Relaxed structures: P41212 SiO2(100) on R-3 Ba2BiSbO6(11-20)

3 cells of SiO2(100) on 2 of Ba2BiSbO6(11-20), with [011] along [2-201]; the film is strained by +1.1% and −0.3% in the plane and −0.2% along its normal. The learned potential PET-MAD placed the film on the substrate, for up to three pairs of terminations. DFT then relaxed up to 6 Å on each side of the interface, with the rest of the substrate held and the rest of the film rigid, and the same atoms of each slab alone.

The strained slab of P41212 SiO2(100) alone (96 O and 48 Si atoms), relaxed in r2SCAN+rVV10:
144
Lattice="-0.1034 8.5416 0 -12.0289 0 0 0 0 32" pbc="T T F"
O -4.722 1.121 6.837
O -8.755 3.964 6.827
O -0.775 6.806 6.831
O -11.506 0.737 7.349
O -2.021 1.544 7.267
O -6.059 4.394 7.269
O -10.105 7.244 7.273
O -3.515 3.586 7.36
O -7.558 6.434 7.36
Si -0.532 1.858 7.548
Si -3.637 1.897 7.569
Si -7.677 4.743 7.565
Si -4.572 4.708 7.551
Si -11.725 7.589 7.565
Si -8.615 7.556 7.551
O -8.036 0.427 8.046
O -0.056 3.268 8.046
O -4.096 6.12 8.046
O -3.709 1.824 9.23
O -7.756 4.668 9.225
O -11.803 7.522 9.226
Si -7.825 1.012 9.567
Si -11.871 3.858 9.565
Si -3.886 6.707 9.567
O -6.317 1.491 9.825
O -8.823 2.24 9.799
O -10.362 4.335 9.819
O -0.837 5.089 9.796
O -2.377 7.184 9.823
O -4.882 7.936 9.798
Si -4.794 0.99 10.078
Si -8.84 3.836 10.077
Si -0.855 6.685 10.077
O -0.276 2.591 10.48
O -4.321 5.437 10.48
O -8.364 8.284 10.479
O -4.431 1.244 11.636
O -8.476 4.094 11.634
O -0.49 6.939 11.634
Si -0.394 2.088 12.017
Si -4.438 4.936 12.017
Si -8.482 7.783 12.017
O -11.435 0.827 12.213
O -3.45 3.674 12.213
O -7.494 6.521 12.213
O -1.889 1.588 12.353
O -5.933 4.435 12.353
O -9.977 7.282 12.353
Si -3.408 2.094 12.548
Si -7.452 4.941 12.548
Si -11.496 7.788 12.548
O -7.93 0.469 12.964
O -11.975 3.316 12.964
O -3.99 6.164 12.964
O -3.849 1.832 14.076
O -7.893 4.679 14.076
O -11.937 7.526 14.076
Si -7.853 0.983 14.49
Si -11.897 3.83 14.49
Si -3.913 6.678 14.49
O -8.842 2.245 14.687
O -0.857 5.092 14.687
O -4.901 7.939 14.687
O -6.358 1.485 14.826
O -10.402 4.332 14.826
O -2.417 7.179 14.826
Si -4.84 0.978 15.022
Si -8.884 3.825 15.022
Si -0.899 6.673 15.022
O -0.316 2.603 15.437
O -4.361 5.45 15.437
O -8.405 8.297 15.437
O -4.397 1.237 16.55
O -8.442 4.085 16.55
O -0.457 6.932 16.55
Si -0.394 2.088 16.963
Si -4.438 4.936 16.963
Si -8.482 7.783 16.963
O -11.435 0.827 17.159
O -3.45 3.674 17.159
O -7.494 6.521 17.159
O -1.889 1.588 17.299
O -5.933 4.435 17.299
O -9.977 7.282 17.299
Si -3.408 2.094 17.494
Si -7.452 4.941 17.494
Si -11.496 7.788 17.494
O -7.93 0.469 17.91
O -11.975 3.316 17.91
O -3.99 6.164 17.91
O -3.849 1.832 19.022
O -7.893 4.679 19.022
O -11.937 7.526 19.022
Si -7.853 0.983 19.436
Si -11.897 3.83 19.436
Si -3.913 6.678 19.436
O -8.842 2.245 19.633
O -0.857 5.092 19.633
O -4.901 7.939 19.633
O -6.358 1.485 19.771
O -10.402 4.332 19.771
O -2.417 7.179 19.771
Si -4.84 0.978 19.967
Si -8.884 3.825 19.967
Si -0.899 6.673 19.967
O -0.316 2.603 20.382
O -4.361 5.45 20.382
O -8.405 8.297 20.382
O -4.407 1.252 21.509
O -8.451 4.099 21.509
O -0.466 6.947 21.509
Si -0.385 2.13 21.924
Si -4.429 4.978 21.924
Si -8.473 7.825 21.924
O -11.431 0.856 22.121
O -3.447 3.703 22.121
O -7.491 6.55 22.121
O -1.886 1.605 22.241
O -5.93 4.453 22.241
O -9.974 7.3 22.241
Si -3.386 2.13 22.417
Si -7.43 4.977 22.417
Si -11.474 7.824 22.417
O -7.91 0.54 22.814
O -11.954 3.388 22.814
O -3.97 6.235 22.814
O -3.925 1.801 23.939
O -7.969 4.648 23.939
O -12.013 7.495 23.939
Si -5.096 0.851 24.388
Si -9.14 3.698 24.388
Si -1.155 6.545 24.388
Si -8.024 0.758 24.461
Si -12.068 3.605 24.461
Si -4.083 6.452 24.461
O -8.931 2.173 24.585
O -0.947 5.02 24.585
O -4.991 7.868 24.585
O -6.486 1.465 24.738
O -10.53 4.312 24.738
O -2.546 7.159 24.738
O -0.492 2.403 25.276
O -4.536 5.251 25.276
O -8.58 8.098 25.276

The interface (24 Ba, 12 Bi, 168 O, 12 Sb and 48 Si atoms), relaxed in r2SCAN+rVV10:
264
Lattice="-0.1034 8.5416 0 -12.0289 0 0 0 0 50.4" pbc="T T F"
O -11.348 4.296 6.723
O -5.334 4.296 6.723
O -7.792 8.514 6.762
O -1.778 8.514 6.762
Bi -9.514 4.289 7.598
Bi -3.5 4.289 7.598
Ba -6.373 2.16 7.695
Ba -0.358 2.16 7.695
Ba -6.419 6.386 7.772
Ba -0.404 6.386 7.772
O -9.287 2.007 7.904
O -3.272 2.007 7.904
Sb -9.132 0.021 7.991
Sb -3.117 0.021 7.991
O -9.387 6.573 8.055
O -3.373 6.573 8.055
O -11.002 0.048 8.571
O -4.987 0.048 8.571
O -7.334 4.133 9.301
O -1.319 4.133 9.301
O -10.436 4.222 9.579
O -4.422 4.222 9.579
O -8.119 0.083 9.659
O -2.105 0.083 9.659
O -6.091 6.296 10.583
O -0.076 6.296 10.583
Bi -6.057 0.004 10.826
Bi -0.042 0.004 10.826
Ba -9.053 2.303 10.812
Ba -3.039 2.303 10.812
Sb -6.076 4.305 10.78
Sb -0.062 4.305 10.78
Ba -9.137 6.33 10.834
Ba -3.122 6.33 10.834
O -12.019 2.326 11.042
O -6.004 2.326 11.042
O -7.613 4.459 12.058
O -1.599 4.459 12.058
O -10.823 4.488 12.346
O -4.809 4.488 12.346
O -10.382 8.325 12.303
O -4.368 8.325 12.303
O -7.578 8.354 12.591
O -1.563 8.354 12.591
O -9.025 1.977 13.553
O -3.011 1.977 13.553
Sb -9.022 0 13.841
Sb -3.007 0 13.841
Ba -6.05 2.129 13.841
Ba -0.035 2.129 13.841
Bi -9.073 4.271 13.841
Bi -3.059 4.271 13.841
Ba -12.097 6.413 13.841
Ba -6.083 6.413 13.841
O -9.122 6.564 14.129
O -3.107 6.564 14.129
O -10.569 0.188 15.091
O -4.555 0.188 15.091
O -7.323 4.054 15.336
O -1.309 4.054 15.336
O -7.765 0.217 15.379
O -1.75 0.217 15.379
O -10.533 4.083 15.624
O -4.519 4.083 15.624
O -12.084 6.248 16.586
O -6.07 6.248 16.586
Bi -6.014 0 16.874
Bi 0 0 16.874
Ba -9.038 2.142 16.874
Ba -3.024 2.142 16.874
Sb -6.066 4.271 16.874
Sb -0.052 4.271 16.874
Ba -9.108 6.4 16.874
Ba -3.094 6.4 16.874
O -6.063 2.294 17.162
O -0.048 2.294 17.162
O -7.613 4.459 18.124
O -1.599 4.459 18.124
O -10.823 4.488 18.412
O -4.809 4.488 18.412
O -10.382 8.325 18.369
O -4.368 8.325 18.369
O -7.578 8.354 18.657
O -1.563 8.354 18.657
O -9.128 1.907 19.747
O -3.062 1.912 19.699
Ba -6.075 6.422 19.711
Bi -9.029 4.302 19.835
Ba -5.979 1.942 19.878
Ba -12.045 2.062 19.923
Ba -12.051 6.414 19.949
Sb -9.132 8.485 19.933
Bi -3.01 4.245 19.965
Sb -3.06 8.492 19.952
O -9.123 6.521 20.1
O -3.036 6.505 20.088
O -7.025 4.12 20.858
O -10.751 8.516 21.23
O -1.144 4.223 21.296
O -4.583 8.509 21.35
O -7.754 0.136 21.435
O -1.658 0.118 21.473
O -10.332 4.37 21.713
O -4.228 4.395 22.184
O -6.464 6.279 22.213
O -5.936 2.347 22.506
Sb -6.122 4.307 22.573
O -11.725 2.278 22.693
Ba -8.787 2.315 22.737
Sb -11.91 4.224 22.847
O -12.033 6.176 22.904
Ba -2.762 6.387 22.901
Bi -6.098 8.301 22.888
Bi -11.894 0.133 23.025
Ba -9.108 6.365 23.119
Ba -3.337 1.941 23.606
O -7.546 4.357 23.804
O -9.84 0.382 24.117
O -1.425 3.901 24.121
O -4.941 6.883 24.291
O -10.505 4.313 24.408
O -2.154 8.132 24.843
O -5.311 1.459 25.03
Si -9.548 0.956 25.607
O -7.994 1.459 25.637
Si -1.549 4.251 25.717
O -2.446 5.593 25.711
Si -5.348 6.961 25.845
O -10.482 2.239 25.99
Si -10.656 3.861 25.968
Si -6.44 1.051 26.057
Si -2.528 7.22 26.103
O -6.629 7.947 26.083
O -2.25 2.943 26.41
O -0.107 4.363 26.421
O -5.815 5.519 26.43
O -10.012 8.254 26.555
O -4.036 7.474 26.659
O -9.681 4.541 27.059
O -1.556 7.26 27.379
O -6.156 1.605 27.56
Si -2.106 2.334 27.941
Si -5.954 5.098 27.982
O -0.988 1.169 28.124
Si -9.98 7.957 28.136
O -4.923 3.888 28.245
O -3.546 1.695 28.287
O -7.44 4.573 28.339
O -8.957 6.742 28.35
Si -8.948 5.126 28.386
Si -5.039 2.296 28.494
Si -0.943 8.143 28.554
O -11.448 7.636 28.694
O -9.413 0.771 28.865
O -1.669 3.574 28.878
O -5.618 6.39 28.888
O -9.595 4.766 29.819
O -5.457 2.061 30.027
O -1.62 7.838 29.979
Si -9.494 1.23 30.405
Si -1.51 4.077 30.405
Si -5.554 6.925 30.405
O -10.482 2.492 30.601
O -2.497 5.339 30.601
O -6.542 8.187 30.601
O -7.999 1.731 30.741
O -12.043 4.578 30.741
O -4.058 7.425 30.741
Si -6.48 1.225 30.937
Si -10.524 4.072 30.937
Si -2.539 6.919 30.937
O -9.942 0.002 31.352
O -1.958 2.849 31.352
O -6.002 5.697 31.352
O -6.039 1.486 32.465
O -10.083 4.334 32.465
O -2.098 7.181 32.465
Si -2.035 2.335 32.878
Si -6.079 5.183 32.878
Si -10.123 8.03 32.878
O -1.046 1.074 33.076
O -5.09 3.921 33.076
O -9.134 6.768 33.076
O -3.53 1.834 33.214
O -7.574 4.681 33.214
O -11.618 7.528 33.214
Si -5.048 2.341 33.41
Si -9.092 5.188 33.41
Si -1.107 8.035 33.41
O -9.571 0.716 33.825
O -1.587 3.563 33.825
O -5.631 6.411 33.825
O -5.49 2.081 34.938
O -9.534 4.928 34.938
O -1.55 7.776 34.938
Si -9.494 1.23 35.351
Si -1.51 4.077 35.351
Si -5.554 6.925 35.351
O -10.482 2.492 35.547
O -2.497 5.339 35.547
O -6.542 8.187 35.547
O -7.999 1.731 35.687
O -12.043 4.578 35.687
O -4.058 7.425 35.687
Si -6.48 1.225 35.882
Si -10.524 4.072 35.882
Si -2.539 6.919 35.882
O -9.942 0.002 36.298
O -1.958 2.849 36.298
O -6.002 5.697 36.298
O -6.039 1.486 37.41
O -10.083 4.334 37.41
O -2.098 7.181 37.41
Si -2.035 2.335 37.824
Si -6.079 5.183 37.824
Si -10.123 8.03 37.824
O -1.046 1.074 38.021
O -5.09 3.921 38.021
O -9.134 6.768 38.021
O -3.53 1.834 38.16
O -7.574 4.681 38.16
O -11.618 7.528 38.16
Si -5.048 2.341 38.355
Si -9.092 5.188 38.355
Si -1.107 8.035 38.355
O -9.571 0.716 38.771
O -1.587 3.563 38.771
O -5.631 6.411 38.771
O -5.481 2.067 39.897
O -9.525 4.914 39.897
O -1.541 7.761 39.897
Si -9.503 1.188 40.312
Si -1.518 4.035 40.312
Si -5.562 6.883 40.312
O -10.485 2.463 40.509
O -2.501 5.31 40.509
O -6.545 8.157 40.509
O -8.002 1.713 40.629
O -12.046 4.56 40.629
O -4.062 7.408 40.629
Si -6.502 1.189 40.806
Si -10.546 4.036 40.806
Si -2.562 6.883 40.806
O -1.978 2.778 41.202
O -6.022 5.625 41.202
O -10.066 8.473 41.202
O -5.963 1.518 42.328
O -10.007 4.365 42.328
O -2.023 7.212 42.328
Si -4.792 2.468 42.777
Si -1.864 2.561 42.849
Si -8.836 5.315 42.777
Si -5.908 5.408 42.849
Si -0.852 8.162 42.777
Si -9.952 8.255 42.849
O -0.957 1.145 42.973
O -5.001 3.993 42.973
O -9.045 6.84 42.973
O -3.402 1.854 43.126
O -7.446 4.701 43.126
O -11.49 7.548 43.126
O -9.396 0.915 43.664
O -1.411 3.762 43.664
O -5.455 6.61 43.664

The interface (24 Ba, 12 Bi, 168 O, 12 Sb and 48 Si atoms), relaxed in r2SCAN+rVV10:
264
Lattice="-0.1034 8.5416 0 -12.0289 0 0 0 0 51.2" pbc="T T F"
O -11.348 4.296 6.515
O -5.334 4.296 6.515
O -7.792 8.514 6.554
O -1.778 8.514 6.554
Bi -9.514 4.289 7.39
Bi -3.5 4.289 7.39
Ba -6.373 2.16 7.487
Ba -0.358 2.16 7.487
Ba -6.419 6.386 7.563
Ba -0.404 6.386 7.563
O -9.287 2.007 7.696
O -3.272 2.007 7.696
Sb -9.132 0.021 7.783
Sb -3.117 0.021 7.783
O -9.387 6.573 7.847
O -3.373 6.573 7.847
O -11.002 0.048 8.363
O -4.987 0.048 8.363
O -7.334 4.133 9.092
O -1.319 4.133 9.092
O -10.436 4.222 9.371
O -4.422 4.222 9.371
O -8.119 0.083 9.45
O -2.105 0.083 9.45
O -6.091 6.296 10.374
O -0.076 6.296 10.374
Bi -6.057 0.004 10.617
Bi -0.042 0.004 10.617
Ba -9.053 2.303 10.603
Ba -3.039 2.303 10.603
Sb -6.076 4.305 10.571
Sb -0.062 4.305 10.571
Ba -9.137 6.33 10.625
Ba -3.122 6.33 10.625
O -12.019 2.326 10.834
O -6.004 2.326 10.834
O -7.613 4.459 11.85
O -1.599 4.459 11.85
O -10.823 4.488 12.137
O -4.809 4.488 12.137
O -10.382 8.325 12.095
O -4.368 8.325 12.095
O -7.578 8.354 12.383
O -1.563 8.354 12.383
O -9.025 1.977 13.345
O -3.011 1.977 13.345
Sb -9.022 0 13.633
Sb -3.007 0 13.633
Ba -6.05 2.129 13.633
Ba -0.035 2.129 13.633
Bi -9.073 4.271 13.633
Bi -3.059 4.271 13.633
Ba -12.097 6.413 13.633
Ba -6.083 6.413 13.633
O -9.122 6.564 13.92
O -3.107 6.564 13.92
O -10.569 0.188 14.883
O -4.555 0.188 14.883
O -7.323 4.054 15.128
O -1.309 4.054 15.128
O -7.765 0.217 15.17
O -1.75 0.217 15.17
O -10.533 4.083 15.416
O -4.519 4.083 15.416
O -12.084 6.248 16.378
O -6.07 6.248 16.378
Bi -6.014 0 16.666
Bi 0 0 16.666
Ba -9.038 2.142 16.666
Ba -3.024 2.142 16.666
Sb -6.066 4.271 16.666
Sb -0.052 4.271 16.666
Ba -9.108 6.4 16.666
Ba -3.094 6.4 16.666
O -6.063 2.294 16.953
O -0.048 2.294 16.953
O -7.613 4.459 17.916
O -1.599 4.459 17.916
O -10.823 4.488 18.203
O -4.809 4.488 18.203
O -10.382 8.325 18.161
O -4.368 8.325 18.161
O -7.578 8.354 18.449
O -1.563 8.354 18.449
O -8.983 1.933 19.519
O -3.031 1.914 19.499
Ba -0.035 1.957 19.644
Bi -3.016 4.304 19.638
Ba -12.1 6.497 19.623
Ba -5.986 2.115 19.739
Bi -9.091 4.239 19.722
Ba -6.032 6.393 19.718
Sb -9.063 8.507 19.747
Sb -3.111 8.485 19.721
O -3.134 6.506 19.895
O -9.118 6.544 19.986
O -0.96 4.22 20.565
O -4.578 0.069 20.966
O -1.733 0.016 21.223
O -7.524 0.138 21.248
O -10.391 0.15 21.225
O -4.675 4.165 21.249
O -7.489 4.153 21.349
O -10.334 3.955 21.868
O -0.456 2.239 22.23
O -11.978 6.156 22.194
Sb -0.192 4.211 22.33
O -6.075 6.244 22.447
Ba -3.095 2.231 22.564
Sb -6.006 4.284 22.663
Ba -9.283 6.275 22.729
Bi -11.94 0.168 22.841
O -5.976 2.317 22.783
Bi -6.065 8.441 22.767
Ba -8.734 2.088 22.886
Ba -2.881 6.577 22.969
O -1.694 4.362 23.459
O -4.438 4.559 23.932
O -7.901 8.045 24.055
O -10.826 1.605 24.212
O -7.36 4.263 24.254
O -3.172 0.351 24.471
O -11.069 7.273 24.506
O -3.175 2.83 25.442
Si -4.066 4.167 25.47
O -1.036 1.285 25.607
Si -7.691 7.528 25.573
Si -2.665 1.278 25.677
Si -11.473 1.6 25.681
O -6.665 6.27 25.743
Si -6.881 4.655 25.783
Si -10.648 7.451 26.032
O -5.493 3.919 26.201
O -3.352 5.465 26.178
O -9.085 7.009 26.185
O -6.981 0.256 26.346
O -11.239 3.054 26.36
O -10.738 0.443 26.552
O -7.909 4.196 26.933
O -11.422 6.504 27.084
O -3.14 0.952 27.189
Si -3.304 6.08 27.7
Si -7.085 0.62 27.913
Si -11.339 3.375 27.94
O -8.172 1.804 28.048
O -1.833 6.667 28.041
O -4.357 7.29 27.959
Si -4.13 0.339 28.298
O -5.588 1.049 28.328
Si -8.376 3.392 28.261
O -0.444 4.465 28.267
Si -0.344 6.081 28.293
O -9.902 3.852 28.485
O -11.723 2.005 28.681
O -3.661 4.851 28.674
O -7.668 7.837 28.714
O -7.645 3.678 29.661
O -11.796 6.506 29.741
O -3.572 0.619 29.782
Si -11.697 1.55 30.215
Si -3.712 4.397 30.215
Si -7.756 7.244 30.215
O -10.709 0.288 30.411
O -2.724 3.135 30.411
O -6.768 5.982 30.411
O -1.163 1.049 30.551
O -5.208 3.897 30.551
O -9.252 6.744 30.551
Si -2.682 1.555 30.746
Si -6.726 4.403 30.746
Si -10.77 7.25 30.746
O -11.249 2.778 31.162
O -3.264 5.625 31.162
O -7.308 8.472 31.162
O -3.123 1.294 32.274
O -7.167 4.141 32.274
O -11.211 6.988 32.274
Si -7.127 0.445 32.688
Si -11.171 3.292 32.688
Si -3.187 6.139 32.688
O -8.116 1.706 32.885
O -0.131 4.553 32.885
O -4.175 7.401 32.885
O -5.632 0.946 33.024
O -9.676 3.794 33.024
O -1.691 6.641 33.024
Si -4.114 0.44 33.219
Si -8.158 3.287 33.219
Si -0.173 6.134 33.219
O -11.62 2.064 33.635
O -3.635 4.911 33.635
O -7.679 7.758 33.635
O -3.672 0.699 34.748
O -7.716 3.546 34.748
O -11.76 6.393 34.748
Si -11.697 1.55 35.161
Si -3.712 4.397 35.161
Si -7.756 7.244 35.161
O -10.709 0.288 35.357
O -2.724 3.135 35.357
O -6.768 5.982 35.357
O -1.163 1.049 35.496
O -5.208 3.897 35.496
O -9.252 6.744 35.496
Si -2.682 1.555 35.692
Si -6.726 4.403 35.692
Si -10.77 7.25 35.692
O -11.249 2.778 36.108
O -3.264 5.625 36.108
O -7.308 8.472 36.108
O -3.123 1.294 37.22
O -7.167 4.141 37.22
O -11.211 6.988 37.22
Si -7.127 0.445 37.634
Si -11.171 3.292 37.634
Si -3.187 6.139 37.634
O -8.116 1.706 37.831
O -0.131 4.553 37.831
O -4.175 7.401 37.831
O -5.632 0.946 37.969
O -9.676 3.794 37.969
O -1.691 6.641 37.969
Si -4.114 0.44 38.165
Si -8.158 3.287 38.165
Si -0.173 6.134 38.165
O -11.62 2.064 38.58
O -3.635 4.911 38.58
O -7.679 7.758 38.58
O -3.661 0.644 39.706
O -7.705 3.491 39.706
O -11.75 6.338 39.706
Si -11.675 1.418 40.043
Si -3.691 4.265 40.043
Si -7.735 7.112 40.043
O -10.631 0.206 40.12
O -2.646 3.054 40.12
O -6.69 5.901 40.12
O -1.133 0.937 40.418
O -5.177 3.784 40.418
O -9.222 6.631 40.418
Si -2.642 1.513 40.619
Si -6.686 4.36 40.619
Si -10.73 7.207 40.619
O -11.184 2.544 41.129
O -3.199 5.391 41.129
O -7.243 8.238 41.129
O -3.071 1.432 42.15
O -7.115 4.279 42.15
O -11.159 7.126 42.15
Si -6.899 0.854 42.156
Si -10.943 3.701 42.156
Si -2.958 6.548 42.156
O -8.066 1.862 42.364
O -0.081 4.709 42.364
O -4.125 7.556 42.364
O -5.528 1.038 42.838
O -9.572 3.885 42.838
O -1.587 6.732 42.838
Si -3.952 0.532 43.215
Si -7.996 3.379 43.215
Si -12.041 6.226 43.215
O -3.568 0.422 44.673
O -7.612 3.269 44.673
O -11.656 6.117 44.673

The strained slab of P41212 SiO2(100) alone (96 O and 48 Si atoms), relaxed in r2SCAN+rVV10:
144
Lattice="-0.1034 8.5416 0 -12.0289 0 0 0 0 34.56" pbc="T T F"
O -11.657 2.163 6.77
O -6.674 7.748 7.58
O -5.656 4.452 8.14
O -9.422 6.893 8.1
Si -11.633 1.833 8.245
Si -7.799 7.142 8.395
O -3.347 3.237 8.739
O -10.894 0.476 8.849
O -1.208 1.504 8.881
Si -4.337 4.488 9.114
Si -10.115 7.795 9.242
Si -2.613 1.96 9.259
O -11.162 2.944 9.374
O -3.331 5.723 9.373
Si -6.643 4.564 9.483
O -7.46 5.927 9.466
O -8.444 8.385 9.624
O -7.617 3.401 10.029
O -3.41 1.17 10.335
O -10.88 6.958 10.416
O -5.308 4.412 10.458
Si -11.231 3.358 10.9
Si -3.053 6.231 10.905
Si -7.471 0.365 10.951
O -5.879 0.758 10.985
O -0.161 4.658 11.046
O -1.542 6.831 10.982
Si -12.074 6.251 11.289
O -4.156 7.364 11.266
Si -4.343 0.389 11.423
Si -8.338 3.134 11.457
O -9.785 3.81 11.47
O -8.396 1.52 11.566
O -11.737 2.114 11.83
O -7.662 7.583 11.817
O -3.28 4.971 11.893
O -7.616 3.624 12.803
O -3.803 0.857 12.881
O -11.758 6.482 12.863
Si -11.704 1.556 13.351
Si -3.719 4.403 13.351
Si -7.763 7.25 13.351
O -10.716 0.294 13.547
O -2.731 3.141 13.547
O -6.775 5.988 13.547
O -1.17 1.055 13.686
O -5.214 3.902 13.686
O -9.258 6.749 13.686
Si -2.689 1.561 13.882
Si -6.733 4.408 13.882
Si -10.777 7.255 13.882
O -11.256 2.784 14.298
O -3.271 5.631 14.298
O -7.315 8.478 14.298
O -3.13 1.299 15.41
O -7.174 4.147 15.41
O -11.218 6.994 15.41
Si -7.134 0.45 15.824
Si -11.178 3.298 15.824
Si -3.194 6.145 15.824
O -8.123 1.712 16.021
O -0.138 4.559 16.021
O -4.182 7.406 16.021
O -5.639 0.952 16.159
O -9.683 3.799 16.159
O -1.698 6.646 16.159
Si -4.121 0.445 16.355
Si -8.165 3.293 16.355
Si -0.18 6.14 16.355
O -11.626 2.07 16.77
O -3.642 4.917 16.77
O -7.686 7.764 16.77
O -3.679 0.705 17.884
O -7.723 3.552 17.884
O -11.767 6.399 17.884
Si -11.704 1.556 18.296
Si -3.719 4.403 18.296
Si -7.763 7.25 18.296
O -10.716 0.294 18.492
O -2.731 3.141 18.492
O -6.775 5.988 18.492
O -1.17 1.055 18.632
O -5.214 3.902 18.632
O -9.258 6.749 18.632
Si -2.689 1.561 18.828
Si -6.733 4.408 18.828
Si -10.777 7.255 18.828
O -11.256 2.784 19.243
O -3.271 5.631 19.243
O -7.315 8.478 19.243
O -3.13 1.299 20.356
O -7.174 4.147 20.356
O -11.218 6.994 20.356
Si -7.134 0.45 20.769
Si -11.178 3.298 20.769
Si -3.194 6.145 20.769
O -8.123 1.712 20.967
O -0.138 4.559 20.967
O -4.182 7.406 20.967
O -5.639 0.952 21.105
O -9.683 3.799 21.105
O -1.698 6.646 21.105
Si -4.121 0.445 21.301
Si -8.165 3.293 21.301
Si -0.18 6.14 21.301
O -11.626 2.07 21.716
O -3.642 4.917 21.716
O -7.686 7.764 21.716
O -3.668 0.649 22.841
O -7.712 3.496 22.841
O -11.756 6.344 22.841
Si -11.682 1.423 23.179
Si -3.697 4.271 23.179
Si -7.741 7.118 23.179
O -10.638 0.212 23.256
O -2.653 3.059 23.256
O -6.697 5.906 23.256
O -1.14 0.943 23.553
O -5.184 3.79 23.553
O -9.228 6.637 23.553
Si -2.648 1.518 23.755
Si -6.692 4.365 23.755
Si -10.737 7.213 23.755
O -11.191 2.55 24.265
O -3.206 5.397 24.265
O -7.25 8.244 24.265
Si -6.906 0.86 25.291
O -3.077 1.437 25.285
Si -10.95 3.707 25.291
O -7.122 4.285 25.285
Si -2.965 6.554 25.291
O -11.166 7.132 25.285
O -8.073 1.867 25.5
O -0.088 4.714 25.5
O -4.132 7.562 25.5
O -5.535 1.043 25.973
O -9.579 3.89 25.973
O -1.594 6.738 25.973
Si -3.959 0.537 26.351
Si -8.003 3.384 26.351
Si -12.047 6.232 26.351
O -3.575 0.428 27.808
O -7.619 3.275 27.808
O -11.663 6.122 27.808
